Relaxed structures from a DFT study of an O vacancy holding one H in amorphous In-Ga-Zn oxide (In:Ga:Zn = 5:1:6)

They can include metastable forms and reference structures, such as a clean host or a free molecule. Learned potentials proposed many of the starting structures, and made any amorphous part.

A periodic cell (Ga6HIn30O89Zn36, charge -1), relaxed in HSE06:
162
Lattice="12.7801 0 0 0 12.7801 0 0 0 12.7801" pbc="T T T"
O 8.068 5.017 0.011
O 2.132 10.39 0.124
Zn 1.834 3.076 0.223
Zn 1.951 5.861 0.168
Zn 8.234 6.999 0.154
Zn 11.799 1.432 0.265
O 12.086 9.918 0.308
Zn 9.784 3.989 0.372
O 7.32 12.764 0.474
O 4.141 12.748 0.624
In 11.725 6.296 0.746
O 5.529 9.59 0.675
Zn 4.399 8.082 0.805
O 5.224 3.115 0.996
O 10.757 12.613 0.968
O 0.31 2.365 1.247
In 8.869 1.045 1.25
Zn 6.864 3.993 1.394
In 5.698 11.706 1.434
O 8.557 3.031 1.781
Ga 3.597 3.437 1.811
O 0.892 5.702 1.824
O 8.166 7.843 1.824
In 8.569 9.82 1.789
O 10.88 4.65 1.982
O 1.3 8.787 2.125
Zn 2.432 10.396 2.11
O 11.272 7.519 2.369
In 12.067 9.409 2.366
Zn 1.093 1.339 2.747
Zn 12.679 4.137 2.759
O 4.117 7.644 2.772
O 10.243 10.366 2.839
O 4.151 10.78 2.795
O 6.654 5.227 2.857
O 7.04 10.652 2.887
O 5.767 0.316 3.064
O 3.157 2 3.12
In 1.941 6.994 3.112
O 1.906 12.169 3.096
Zn 10.705 12.284 3.065
O 3.359 4.897 3.242
Zn 7.858 6.683 3.218
O 9.036 0.49 3.295
In 9.463 3.918 3.439
In 5.46 9.297 3.37
O 12.336 0.288 3.646
In 3.876 0.025 3.724
In 5.068 6.032 3.828
Zn 7.304 12.487 3.938
Ga 11.073 6.69 3.986
O 0.723 2.919 4.071
O 9.367 5.929 4.228
O 12.413 10.202 4.268
O 12.351 5.47 4.353
O 6.561 7.664 4.382
Ga 0.724 11.693 4.493
In 2.639 3.479 4.574
O 8.028 3.137 4.717
O 10.78 2.947 4.793
Zn 10.57 9.867 5.04
Zn 12.352 1.599 5.149
O 1.899 7.576 5.066
H 5.347 2.21 5.277
O 11.185 7.987 5.277
In 9.239 1.588 5.357
O 5.104 9.703 5.38
O 8.665 10.18 5.383
O 1.85 10.376 5.613
O 5.019 5.143 5.693
Zn 0.446 8.883 5.671
Zn 3.276 8.992 5.749
O 3.894 12.516 5.82
O 10.367 12.592 5.839
O 7.618 0.175 5.874
In 6.407 3.543 5.898
In 7.164 8.886 5.974
In 12.017 4.458 6.115
Zn 8.816 5.981 6.097
O 0.51 12.665 6.087
O 3.019 2.727 6.335
Ga 8.878 11.663 6.39
Zn 5.079 11.153 6.799
O 12.411 2.561 6.939
O 1.18 4.806 6.976
O 7.512 4.948 7.034
O 8.625 7.725 7.035
In 4.385 1.367 7.083
O 10.498 5.54 7.143
O 3.763 7.566 7.097
O 11.263 10.022 7.106
Zn 11.759 11.917 7.122
Zn 5.261 6.16 7.228
In 2.133 11.796 7.177
In 1.917 6.653 7.417
In 10.835 7.835 7.375
O 9.119 2.196 7.48
O 0.337 8.034 7.529
O 6.346 9.742 7.654
O 6.034 2.505 7.823
In 1.591 2.822 7.814
O 3.527 10.361 7.973
In 7.475 0.95 8.145
O 5.623 12.622 8.11
O 2.601 0.8 8.18
Zn 11.034 2.005 8.204
O 8.595 11.758 8.187
In 8.926 4.203 8.385
Zn 4.8 8.742 8.359
O 11.379 0.202 8.75
O 5.875 6.955 8.809
Zn 7.769 7.496 8.821
Zn 12.556 9.539 8.834
O 0.853 11.203 8.872
Zn 7.293 10.629 9.052
O 3.373 3.109 9.158
O 2.658 6.379 9.539
O 10.931 8.298 9.48
O 10.576 3.357 9.589
O 12.475 5.779 9.642
Zn 9.84 12.258 9.646
O 0.619 2.189 9.696
Zn 5.499 3.029 9.699
O 8.761 5.979 9.68
Zn 0.197 0.087 9.842
In 2.686 10.166 9.891
Zn 4.901 12.429 9.93
O 7.654 3.478 10.003
O 7.992 9.039 9.98
O 8.431 0.76 10.102
Zn 2.653 1.499 10.054
Zn 3.003 4.548 10.304
O 4.462 8.987 10.342
In 10.664 6.332 10.442
Zn 0.994 6.994 10.405
In 12.487 3.893 10.538
O 1.092 9.01 10.547
O 3.117 12.059 10.531
O 5.069 4.799 10.643
In 4.534 6.899 10.639
O 6.355 11.286 10.641
Zn 9.193 2.438 10.733
O 5.497 1.37 10.83
O 10.64 11.07 10.924
In 7.116 5.252 10.957
In 9.754 9.209 11.101
Zn 7.088 0.199 11.389
O 1.518 4.448 11.596
In 6.487 9.389 11.591
O 6.517 7.206 11.733
O 0.137 12.709 11.877
O 2.648 1.651 11.958
O 11.232 4.868 11.997
O 10.093 7.396 12.177
O 0.482 7.272 12.384
Ga 11.541 11.556 12.437
In 2.352 12.408 12.435
O 10.035 2.109 12.45
O 3.48 6.908 12.489
Ga 0.891 9.092 12.462
Zn 4.656 1.677 12.588
O 8.389 9.857 12.552

A periodic cell (Ga6HIn30O89Zn36, charge +1), relaxed in r2SCAN:
162
Lattice="12.7801 0 0 0 12.7801 0 0 0 12.7801" pbc="T T T"
O 2.211 10.359 0.098
Zn 1.927 5.941 0.158
Zn 8.218 6.985 0.158
Zn 11.789 1.462 0.272
Zn 9.784 3.968 0.315
O 12.126 9.932 0.308
O 7.283 0.01 0.508
In 11.704 6.275 0.714
O 5.537 9.576 0.711
O 4.147 12.773 0.708
Zn 4.347 8.11 0.814
O 10.79 12.636 0.994
In 8.882 1.031 1.249
O 0.387 2.314 1.268
O 5.455 2.78 1.329
Zn 6.897 4.056 1.333
In 5.694 11.679 1.425
O 0.855 5.617 1.734
O 8.573 3.021 1.839
O 8.098 7.827 1.834
In 8.554 9.804 1.792
O 10.963 4.569 1.893
O 1.298 8.695 2.056
Zn 2.439 10.291 2.096
O 11.251 7.499 2.353
In 12.078 9.387 2.35
Zn 12.756 4.103 2.746
Zn 1.14 1.234 2.767
O 4.098 7.683 2.75
O 10.239 10.364 2.832
O 4.155 10.735 2.794
O 6.611 5.189 2.867
O 7.003 10.69 2.862
Ga 5.152 2.165 3.056
O 1.843 12.045 3.059
Zn 10.7 12.29 3.078
Zn 7.815 6.644 3.231
In 1.871 6.882 3.172
O 5.737 0.353 3.267
O 8.998 0.451 3.312
O 3.292 1.731 3.278
In 5.487 9.224 3.345
In 9.643 3.925 3.393
O 3.088 5.16 3.438
O 12.327 0.29 3.654
H 7.554 2.61 3.757
In 4.971 6.005 3.785
In 3.773 12.472 3.93
O 0.785 2.833 4.004
Ga 11.078 6.692 3.987
Zn 7.379 12.243 4.085
O 9.374 5.891 4.182
O 12.356 5.445 4.327
O 12.393 10.156 4.274
O 6.535 7.624 4.404
O 7.967 2.998 4.546
In 2.723 3.442 4.466
Ga 0.665 11.664 4.501
O 10.763 2.945 4.839
Zn 10.432 9.824 4.857
O 1.84 7.589 5.127
Zn 12.386 1.589 5.171
O 8.507 10.276 5.227
O 11.126 8.004 5.255
In 9.297 1.475 5.364
O 5.093 9.77 5.359
Zn 0.44 8.899 5.623
O 1.891 10.386 5.572
In 6.219 3.569 5.746
O 4.891 5.193 5.717
Zn 3.293 8.982 5.707
O 10.461 12.599 5.846
O 7.716 0.089 5.94
In 7.101 8.932 5.967
O 3.898 12.476 5.987
Zn 8.795 6.054 6.051
O 0.511 12.632 6.101
In 11.998 4.497 6.159
O 3.053 2.701 6.294
Ga 9.131 11.462 6.511
O 7.515 4.878 6.827
O 12.411 2.559 6.933
O 10.741 10.196 6.933
Zn 5.086 11.145 6.918
O 1.14 4.831 7.045
O 8.579 7.769 7.017
O 10.45 5.575 7.127
O 3.739 7.632 7.116
Zn 5.214 6.192 7.228
In 2.092 11.725 7.231
Zn 11.802 11.88 7.192
In 4.269 1.347 7.293
O 9.119 2.209 7.414
In 1.862 6.72 7.366
In 10.751 8.013 7.36
O 0.244 8.183 7.508
O 6.023 2.481 7.598
O 6.319 9.745 7.71
In 1.587 2.825 7.784
In 7.486 0.899 8.031
O 3.517 10.386 8.089
O 2.43 0.78 8.239
Zn 10.993 1.996 8.16
O 8.601 11.739 8.246
O 5.591 12.646 8.225
In 8.907 4.228 8.273
Zn 4.77 8.742 8.4
O 11.379 0.23 8.776
O 5.869 6.92 8.82
Zn 7.738 7.539 8.808
O 0.735 11.175 8.875
O 3.486 3.008 9.136
Zn 12.652 9.436 9.085
Zn 7.273 10.654 9.107
O 10.554 3.376 9.53
O 2.682 6.34 9.514
O 10.955 8.381 9.492
O 12.492 5.823 9.612
O 8.753 6 9.61
Zn 5.572 3.005 9.68
Zn 9.834 12.289 9.69
Zn 0.208 0.109 9.847
O 0.676 2.232 9.762
O 7.611 3.489 9.897
O 7.993 9.043 9.996
In 2.766 10.194 10.039
O 8.412 0.796 10.078
Zn 2.655 1.488 10.117
Zn 4.914 12.47 10.058
Zn 3.064 4.5 10.237
In 10.654 6.365 10.392
Zn 1.059 6.949 10.422
O 4.518 8.984 10.401
In 12.459 3.922 10.469
O 1.175 8.98 10.591
O 3.085 12.152 10.596
Zn 9.185 2.466 10.671
O 5.065 4.761 10.691
In 4.535 6.872 10.655
O 6.354 11.307 10.712
O 5.522 1.42 10.905
In 7.13 5.274 10.89
O 10.678 11.107 10.944
In 9.757 9.247 11.128
Zn 7.13 0.236 11.408
O 1.608 4.479 11.607
In 6.484 9.372 11.609
O 6.528 7.182 11.748
O 11.213 4.86 11.936
O 0.189 12.753 11.911
O 2.758 1.727 12.048
O 10.064 7.386 12.169
O 0.442 7.262 12.346
O 10.032 2.1 12.417
O 3.439 6.959 12.472
Ga 0.934 9.053 12.524
Ga 11.583 11.58 12.454
In 2.348 12.445 12.54
O 8.384 9.906 12.56
Zn 4.712 1.712 12.684
Zn 1.574 2.984 12.77
O 8.066 4.979 12.762

A periodic cell (Ga6HIn30O89Zn36, charge +1), relaxed in HSE06:
162
Lattice="12.7801 0 0 0 12.7801 0 0 0 12.7801" pbc="T T T"
Zn 8.246 6.978 0.148
O 2.21 10.363 0.097
Zn 1.954 5.944 0.157
Zn 11.768 1.452 0.268
Zn 9.801 3.973 0.327
O 12.137 9.948 0.328
O 7.282 0.008 0.51
In 11.743 6.271 0.712
O 5.548 9.578 0.694
O 4.152 12.729 0.677
Zn 4.394 8.084 0.831
O 10.767 12.636 0.972
O 0.391 2.283 1.238
In 8.863 1.042 1.252
Zn 6.911 4.049 1.35
O 5.488 2.745 1.358
In 5.697 11.67 1.434
O 0.883 5.64 1.746
O 8.197 7.802 1.833
In 8.545 9.785 1.789
O 8.6 3.026 1.86
O 10.986 4.574 1.898
O 1.304 8.712 2.085
Zn 2.432 10.315 2.1
O 11.301 7.478 2.355
In 12.078 9.374 2.356
Zn 1.1 1.222 2.759
Zn 12.776 4.133 2.77
O 6.583 5.235 2.827
O 4.112 7.683 2.766
O 10.236 10.346 2.815
O 4.156 10.739 2.799
O 7 10.663 2.857
Zn 10.694 12.28 3.045
Ga 5.2 2.157 3.099
O 1.849 12.059 3.084
Zn 7.807 6.654 3.232
In 1.897 6.907 3.171
O 5.742 0.325 3.271
O 9.002 0.448 3.302
O 3.34 1.736 3.294
In 9.687 3.919 3.404
In 5.467 9.239 3.381
O 3.081 5.172 3.475
O 12.314 0.272 3.647
H 7.608 2.621 3.756
In 4.968 6 3.787
In 3.776 12.482 3.927
O 0.805 2.825 3.983
Ga 11.066 6.686 3.987
Zn 7.397 12.237 4.082
O 9.37 5.878 4.175
O 12.388 10.16 4.263
In 2.736 3.422 4.449
O 12.317 5.425 4.356
O 6.546 7.659 4.402
O 8.01 3.006 4.545
Ga 0.655 11.669 4.511
O 10.775 2.92 4.842
Zn 10.426 9.831 4.853
O 1.822 7.592 5.119
Zn 12.395 1.586 5.175
O 11.102 8.002 5.249
O 8.502 10.297 5.241
In 9.306 1.474 5.377
O 5.072 9.758 5.377
Zn 0.426 8.903 5.62
O 1.865 10.391 5.6
In 6.226 3.545 5.718
O 4.933 5.191 5.699
Zn 3.264 8.987 5.727
O 7.735 0.104 5.939
O 10.474 12.621 5.894
In 7.113 8.946 5.967
O 3.883 12.474 5.98
Zn 8.796 6.037 6.055
O 0.524 12.659 6.086
In 11.994 4.508 6.191
O 3.045 2.718 6.292
Ga 9.152 11.471 6.526
O 7.521 4.847 6.816
O 12.42 2.583 6.942
O 10.729 10.196 6.926
Zn 5.058 11.137 6.929
O 8.566 7.764 7.013
O 1.122 4.849 7.086
O 10.443 5.568 7.135
O 3.711 7.612 7.116
Zn 5.196 6.178 7.224
In 2.078 11.738 7.242
Zn 11.831 11.887 7.247
In 4.261 1.347 7.261
In 10.727 8.033 7.348
O 9.104 2.215 7.421
In 1.841 6.728 7.364
O 0.229 8.169 7.5
O 6.008 2.465 7.578
O 6.304 9.732 7.699
In 1.592 2.839 7.782
In 7.478 0.895 8.015
O 3.476 10.368 8.107
O 2.446 0.793 8.237
Zn 10.984 2.024 8.153
O 8.58 11.737 8.245
O 5.58 12.649 8.21
In 8.886 4.223 8.276
Zn 4.771 8.713 8.382
O 0.585 11.226 8.741
O 11.33 0.277 8.81
O 5.857 6.917 8.809
Zn 7.731 7.529 8.812
O 3.463 3.044 9.13
Zn 12.651 9.44 9.052
Zn 7.252 10.648 9.096
O 10.546 3.401 9.536
O 2.687 6.37 9.536
O 10.938 8.376 9.471
O 12.487 5.843 9.637
O 8.748 5.992 9.617
Zn 5.565 3.002 9.677
Zn 9.805 12.291 9.696
Zn 0.163 0.118 9.85
O 0.672 2.264 9.763
O 7.602 3.495 9.894
O 7.986 9.045 9.991
Zn 4.902 12.476 10.043
O 8.38 0.798 10.073
Zn 2.65 1.526 10.107
In 2.84 10.139 10.079
Zn 3.059 4.528 10.242
In 10.645 6.366 10.384
Zn 1.061 6.969 10.43
O 4.551 8.955 10.399
In 12.454 3.944 10.462
O 1.17 9.033 10.574
O 3.064 12.11 10.562
Zn 9.182 2.456 10.657
O 5.08 4.765 10.689
In 4.564 6.858 10.663
O 6.332 11.294 10.705
O 5.497 1.415 10.903
In 7.141 5.26 10.904
O 10.646 11.098 10.956
In 9.746 9.239 11.11
Zn 7.105 0.222 11.405
O 1.609 4.476 11.623
In 6.503 9.371 11.611
O 6.554 7.177 11.737
O 11.232 4.874 11.944
O 0.183 12.729 11.897
O 2.763 1.697 12.039
O 10.088 7.395 12.143
O 10.012 2.108 12.421
O 0.478 7.286 12.353
Ga 11.569 11.574 12.45
O 3.49 6.934 12.483
Ga 0.925 9.082 12.513
In 2.36 12.428 12.498
O 8.389 9.877 12.562
Zn 4.721 1.689 12.711
Zn 1.584 2.96 12.755
O 8.076 4.969 12.759

A periodic cell (Ga6HIn30O89Zn36, charge +1), relaxed in r2SCAN:
162
Lattice="12.7801 0 0 0 12.7801 0 0 0 12.7801" pbc="T T T"
Zn 11.809 1.428 0.239
Zn 1.911 5.989 0.161
Zn 8.175 7.023 0.159
O 2.118 10.298 0.199
Zn 9.784 3.976 0.29
O 12.069 9.901 0.303
O 7.271 0.018 0.5
O 5.522 9.63 0.614
In 11.697 6.276 0.729
O 4.123 12.762 0.695
Zn 4.421 8.088 0.804
O 10.776 12.626 0.98
Zn 6.882 3.976 1.093
In 8.895 1.038 1.2
O 5.382 2.832 1.223
O 0.37 2.317 1.264
In 5.67 11.644 1.366
O 8.543 3.045 1.698
O 0.806 5.551 1.691
O 7.897 7.868 1.841
In 8.58 9.808 1.791
O 10.907 4.574 1.929
Zn 2.433 10.132 2.18
O 11.168 7.51 2.341
O 1.252 8.589 2.305
In 12.07 9.381 2.379
Zn 12.695 3.994 2.643
O 4.363 7.699 2.709
Zn 1.139 1.215 2.753
O 10.24 10.362 2.846
O 4.166 10.694 2.785
Ga 5.103 2.19 2.948
O 6.614 5.134 2.864
O 7.037 10.746 2.857
O 1.822 11.997 3.039
Zn 10.681 12.273 3.085
O 5.668 0.395 3.159
O 3.23 1.716 3.192
O 9.018 0.52 3.275
Zn 7.867 6.715 3.277
In 9.522 3.876 3.359
H 6.867 4.375 3.433
In 1.526 6.714 3.381
In 5.59 9.251 3.366
O 3.037 5.237 3.538
O 12.316 0.29 3.635
In 4.903 6.097 3.91
In 3.745 12.457 3.866
Zn 7.317 12.458 3.909
O 0.772 2.863 3.997
Ga 11.047 6.694 3.973
O 9.364 5.877 4.183
O 12.471 5.565 4.269
O 12.368 10.156 4.319
In 2.742 3.416 4.427
O 7.902 3.125 4.527
O 6.597 7.554 4.504
Ga 0.656 11.655 4.487
O 10.787 2.987 4.783
Zn 12.378 1.594 5.136
Zn 10.537 9.833 5.067
O 1.874 7.6 5.241
In 9.213 1.612 5.304
O 11.132 7.951 5.286
O 8.633 10.193 5.343
O 5.163 9.749 5.367
O 1.901 10.395 5.559
O 5.001 5.124 5.74
Zn 3.331 9.001 5.749
O 7.575 0.196 5.83
Zn 0.449 8.948 5.762
O 10.351 12.61 5.8
In 6.388 3.573 5.859
O 3.92 12.471 5.925
In 7.164 8.885 6.028
In 12.078 4.48 6.068
Zn 8.832 6.042 6.066
O 0.487 12.648 6.074
O 3.071 2.668 6.255
Ga 8.855 11.682 6.349
O 12.425 2.556 6.903
Zn 5.107 11.136 6.88
O 1.204 4.801 6.977
O 7.529 4.979 6.973
O 10.523 5.534 7.081
O 3.899 7.564 7.081
O 8.674 7.75 7.053
O 11.302 10.017 7.089
Zn 11.72 11.921 7.109
In 4.3 1.328 7.234
In 2.092 11.758 7.186
Zn 5.377 6.133 7.271
In 1.985 6.675 7.331
O 9.108 2.216 7.404
In 10.888 7.811 7.406
O 6.017 2.495 7.644
O 0.351 8.04 7.593
O 6.354 9.742 7.722
In 1.615 2.818 7.762
O 3.52 10.342 7.969
In 7.478 0.964 8.117
Zn 11.019 1.999 8.133
O 2.49 0.778 8.218
O 8.607 11.787 8.156
O 5.612 12.64 8.189
In 8.977 4.239 8.314
Zn 4.814 8.719 8.386
O 11.394 0.221 8.733
Zn 7.819 7.548 8.817
O 5.965 6.857 8.903
Zn 12.558 9.556 8.877
O 0.858 11.207 8.914
O 3.457 3.028 9.143
Zn 7.336 10.669 9.079
O 10.576 3.343 9.532
O 2.682 6.345 9.5
O 10.964 8.325 9.525
O 12.48 5.779 9.607
O 8.811 5.998 9.627
Zn 9.853 12.28 9.64
O 0.674 2.203 9.733
Zn 5.532 3.027 9.705
Zn 0.216 0.106 9.831
O 7.622 3.489 9.901
In 2.709 10.188 9.903
O 8.028 9.065 9.987
Zn 4.914 12.435 10.02
O 8.433 0.779 10.084
Zn 2.657 1.467 10.1
Zn 3.04 4.513 10.253
Zn 1.01 7.004 10.31
O 4.487 8.993 10.337
In 12.482 3.897 10.481
In 10.684 6.359 10.462
O 1.111 9 10.516
O 3.116 12.091 10.601
Zn 9.185 2.468 10.68
O 5.049 4.759 10.709
In 4.507 6.89 10.656
O 6.391 11.318 10.664
In 7.106 5.333 10.806
O 5.514 1.4 10.865
O 10.673 11.104 10.914
In 9.789 9.23 11.135
Zn 7.123 0.235 11.404
O 1.605 4.472 11.626
In 6.494 9.388 11.559
O 6.504 7.214 11.749
O 0.177 12.722 11.906
O 2.71 1.667 12.028
O 11.229 4.84 11.958
O 10.043 7.374 12.223
O 0.421 7.274 12.327
O 10.065 2.094 12.388
Ga 0.857 9.079 12.395
Ga 11.558 11.562 12.446
O 3.449 6.963 12.478
In 2.337 12.358 12.534
Zn 4.658 1.677 12.625
O 8.402 9.873 12.561
O 8.04 5.02 12.701
Zn 1.589 2.969 12.771

A periodic cell (Ga6HIn30O89Zn36, charge +1), relaxed in HSE06:
162
Lattice="12.7801 0 0 0 12.7801 0 0 0 12.7801" pbc="T T T"
Zn 8.194 7.02 0.143
Zn 11.803 1.414 0.245
Zn 1.937 5.992 0.168
O 2.099 10.311 0.215
Zn 9.793 3.978 0.306
O 12.076 9.908 0.317
O 7.281 0.011 0.499
O 5.533 9.637 0.586
In 11.729 6.266 0.728
O 4.134 12.721 0.663
Zn 4.485 8.059 0.803
O 10.763 12.625 0.964
Zn 6.892 3.963 1.122
In 8.889 1.041 1.201
O 0.372 2.308 1.255
O 5.394 2.814 1.258
In 5.674 11.632 1.368
O 8.562 3.043 1.716
O 0.822 5.557 1.704
O 7.966 7.849 1.832
In 8.568 9.799 1.779
O 10.916 4.576 1.938
Zn 2.419 10.143 2.193
O 11.207 7.487 2.342
O 1.248 8.589 2.35
In 12.066 9.367 2.382
Zn 12.708 3.991 2.64
O 4.42 7.694 2.708
Zn 1.141 1.215 2.757
O 10.234 10.349 2.814
O 4.168 10.695 2.786
O 6.62 5.147 2.874
O 7.033 10.726 2.852
Ga 5.135 2.211 3.013
O 1.828 11.993 3.067
Zn 10.683 12.265 3.064
O 5.665 0.386 3.151
O 3.236 1.708 3.187
O 9.024 0.519 3.263
Zn 7.864 6.731 3.288
In 9.54 3.875 3.37
H 6.87 4.394 3.445
In 1.506 6.708 3.406
In 5.573 9.268 3.404
O 12.318 0.284 3.63
O 3.027 5.248 3.575
In 3.751 12.467 3.85
In 4.904 6.087 3.894
Zn 7.322 12.469 3.89
O 0.792 2.865 3.993
Ga 11.046 6.686 3.975
O 9.367 5.873 4.181
O 12.464 5.562 4.292
O 12.351 10.169 4.303
In 2.763 3.397 4.411
O 7.938 3.134 4.54
O 6.612 7.591 4.507
Ga 0.647 11.656 4.494
O 10.791 2.98 4.787
Zn 12.384 1.605 5.126
Zn 10.534 9.83 5.068
In 9.217 1.618 5.312
O 1.844 7.598 5.253
O 11.122 7.948 5.283
O 5.14 9.739 5.383
O 8.636 10.2 5.363
O 1.866 10.399 5.587
O 5.045 5.154 5.718
O 7.582 0.206 5.817
In 6.375 3.56 5.823
Zn 0.423 8.954 5.767
Zn 3.299 9.011 5.778
O 10.344 12.621 5.807
O 3.904 12.482 5.908
In 7.18 8.889 6.034
In 12.082 4.488 6.088
Zn 8.839 6.02 6.075
O 0.484 12.656 6.073
O 3.071 2.702 6.261
Ga 8.849 11.7 6.346
O 12.434 2.57 6.904
Zn 5.091 11.142 6.874
O 1.18 4.814 7.027
O 7.549 4.931 6.958
O 10.535 5.539 7.085
O 3.853 7.563 7.097
O 8.67 7.738 7.052
O 11.316 10.012 7.083
Zn 11.718 11.929 7.105
In 4.294 1.334 7.204
In 2.086 11.777 7.184
Zn 5.338 6.152 7.261
In 1.957 6.682 7.337
O 9.107 2.203 7.414
In 10.879 7.805 7.399
O 6.011 2.484 7.611
O 0.33 8.027 7.6
O 6.351 9.743 7.702
In 1.62 2.83 7.762
O 3.506 10.349 7.955
In 7.469 0.966 8.108
Zn 11.028 2.007 8.136
O 8.595 11.795 8.149
O 2.499 0.796 8.206
O 5.605 12.654 8.174
In 8.955 4.219 8.322
Zn 4.816 8.72 8.377
O 11.387 0.224 8.739
Zn 7.815 7.534 8.822
O 5.947 6.887 8.876
Zn 12.549 9.555 8.855
O 0.856 11.208 8.895
O 3.444 3.05 9.147
Zn 7.327 10.666 9.062
O 10.571 3.354 9.531
O 2.678 6.361 9.516
O 10.937 8.313 9.508
O 12.469 5.794 9.637
O 8.8 5.979 9.636
Zn 9.843 12.28 9.635
O 0.668 2.229 9.732
Zn 5.522 3.024 9.704
Zn 0.204 0.092 9.835
O 7.614 3.488 9.906
In 2.702 10.179 9.876
O 8.023 9.068 9.978
Zn 4.911 12.436 10.009
O 8.418 0.778 10.076
Zn 2.655 1.495 10.095
Zn 3.037 4.536 10.26
Zn 1.01 7.015 10.327
O 4.468 8.99 10.324
In 12.48 3.916 10.478
In 10.668 6.356 10.458
O 1.106 9.02 10.519
In 4.517 6.898 10.646
O 6.385 11.31 10.65
O 3.106 12.07 10.574
Zn 9.188 2.456 10.672
O 5.063 4.779 10.685
In 7.109 5.316 10.825
O 5.5 1.397 10.87
O 10.652 11.095 10.921
In 9.776 9.223 11.118
Zn 7.108 0.225 11.399
In 6.502 9.393 11.549
O 1.602 4.465 11.64
O 6.52 7.217 11.726
O 0.171 12.706 11.899
O 2.713 1.639 12.029
O 11.236 4.848 11.964
O 10.061 7.38 12.201
O 0.451 7.287 12.347
O 10.054 2.099 12.396
Ga 0.851 9.098 12.391
Ga 11.55 11.553 12.444
O 3.503 6.928 12.486
In 2.357 12.337 12.5
O 8.403 9.849 12.555
Zn 4.667 1.661 12.656
O 8.036 5.01 12.704
Zn 1.604 2.95 12.768

A periodic cell (Ga6HIn30O89Zn36, charge +1), relaxed in r2SCAN:
162
Lattice="12.7801 0 0 0 12.7801 0 0 0 12.7801" pbc="T T T"
O 8.035 5.008 0.035
Zn 11.829 1.479 0.239
Zn 1.917 3.15 0.236
Zn 8.198 6.993 0.203
O 2.167 10.394 0.243
Zn 9.761 3.973 0.347
O 12.142 9.922 0.337
Zn 2.126 5.686 0.364
O 7.222 0.03 0.493
O 5.445 9.618 0.575
O 4.196 0.222 0.844
In 11.717 6.256 0.757
Zn 4.358 8.06 0.82
H 2.938 4.179 0.98
O 10.803 12.643 0.996
O 5.4 2.803 1.051
In 8.874 1.014 1.222
O 0.443 2.301 1.213
In 5.683 11.577 1.35
Zn 6.851 4.031 1.383
O 8.516 2.997 1.746
O 0.747 5.56 1.782
In 8.581 9.772 1.808
O 7.932 7.845 1.876
O 10.841 4.578 1.99
Ga 4.761 1.558 2.175
Zn 2.433 10.164 2.213
O 1.282 8.607 2.273
O 11.174 7.509 2.367
In 12.092 9.363 2.378
Zn 1.088 1.204 2.736
Zn 12.618 3.977 2.668
O 4.293 7.689 2.728
O 10.255 10.351 2.838
O 4.175 10.7 2.771
O 7.008 10.688 2.832
O 6.561 5.146 2.923
O 1.861 12.035 3.091
Zn 10.681 12.287 3.062
O 5.661 0.303 3.211
O 3.268 1.713 3.249
O 8.986 0.434 3.274
Zn 7.755 6.63 3.273
In 9.373 3.884 3.419
In 1.496 6.701 3.406
In 5.558 9.209 3.387
O 3.014 5.232 3.62
O 12.319 0.255 3.653
In 4.933 6.016 3.839
O 0.719 2.816 3.978
Ga 11.005 6.675 3.986
Zn 7.354 12.304 4.023
In 3.769 12.355 4.018
O 9.318 5.883 4.227
O 12.43 5.565 4.326
O 12.386 10.145 4.322
In 2.656 3.405 4.418
O 6.55 7.582 4.538
Ga 0.662 11.658 4.511
O 7.838 2.976 4.602
O 10.72 2.991 4.775
Zn 10.416 9.799 4.854
Zn 12.268 1.57 5.134
O 8.506 10.28 5.208
In 9.186 1.551 5.338
O 1.814 7.585 5.253
O 11.05 7.977 5.282
O 5.099 9.798 5.365
O 1.947 10.402 5.553
O 5.024 5.048 5.726
Zn 0.463 8.95 5.675
Zn 3.317 8.959 5.729
O 10.425 12.716 5.837
O 7.674 0.075 5.919
In 6.597 3.741 5.978
In 7.141 8.941 6.019
O 3.912 12.494 6.03
In 12.004 4.48 6.099
Zn 8.908 6.152 6.12
O 0.513 12.605 6.119
O 3.021 2.631 6.225
Ga 9.107 11.524 6.45
O 12.385 2.536 6.876
O 10.736 10.261 6.891
Zn 5.109 11.153 6.932
O 1.14 4.815 7.02
O 7.607 5.129 7.093
O 10.507 5.527 7.146
O 3.765 7.582 7.106
O 8.649 7.846 7.101
Zn 11.763 11.924 7.141
Zn 5.2 6.167 7.226
In 4.273 1.39 7.316
In 2.094 11.707 7.251
O 9.1 2.254 7.437
In 1.83 6.719 7.43
In 10.786 8.132 7.408
O 0.245 8.244 7.547
O 6.055 2.508 7.593
In 1.558 2.801 7.733
O 6.321 9.748 7.728
In 7.514 0.902 8.055
Zn 11.002 1.976 8.146
O 3.538 10.373 8.082
O 8.625 11.752 8.216
O 5.614 12.676 8.185
O 2.456 0.75 8.253
In 9.057 4.283 8.371
Zn 4.784 8.712 8.399
O 11.399 0.204 8.761
O 5.866 6.906 8.831
Zn 7.75 7.481 8.837
O 0.832 11.149 8.976
O 3.49 2.997 9.07
Zn 7.342 10.63 9.089
Zn 12.711 9.417 9.194
O 2.691 6.335 9.494
O 10.98 8.436 9.546
Zn 5.626 3.07 9.586
O 10.615 3.323 9.565
O 0.65 2.206 9.684
O 12.509 5.849 9.651
O 8.814 6.024 9.706
Zn 9.86 12.268 9.681
Zn 0.214 0.094 9.855
O 7.667 3.507 9.92
O 8.011 9.024 10.002
In 2.779 10.19 10.035
Zn 4.926 12.426 9.984
O 8.449 0.783 10.082
Zn 2.576 1.51 10.085
Zn 3.041 4.471 10.197
O 4.522 8.962 10.382
In 12.493 3.92 10.507
In 10.714 6.42 10.473
Zn 1.142 6.802 10.619
O 1.242 8.938 10.646
O 5.59 1.409 10.711
Zn 9.211 2.452 10.696
O 5.07 4.721 10.674
In 4.524 6.848 10.665
O 6.383 11.302 10.668
O 3.181 12.097 10.704
In 7.146 5.27 10.928
O 10.674 11.117 10.98
In 9.749 9.263 11.173
Zn 7.152 0.206 11.384
O 1.555 4.477 11.493
In 6.472 9.35 11.554
O 6.503 7.171 11.757
O 0.211 12.736 11.915
O 2.719 1.716 11.993
O 11.2 4.862 11.981
O 10.047 7.42 12.234
Zn 4.681 1.9 12.286
O 10.056 2.095 12.425
O 0.474 7.255 12.446
O 3.387 6.957 12.46
Ga 0.954 9.042 12.531
Ga 11.609 11.575 12.481
O 8.349 9.905 12.585
In 2.358 12.464 12.589
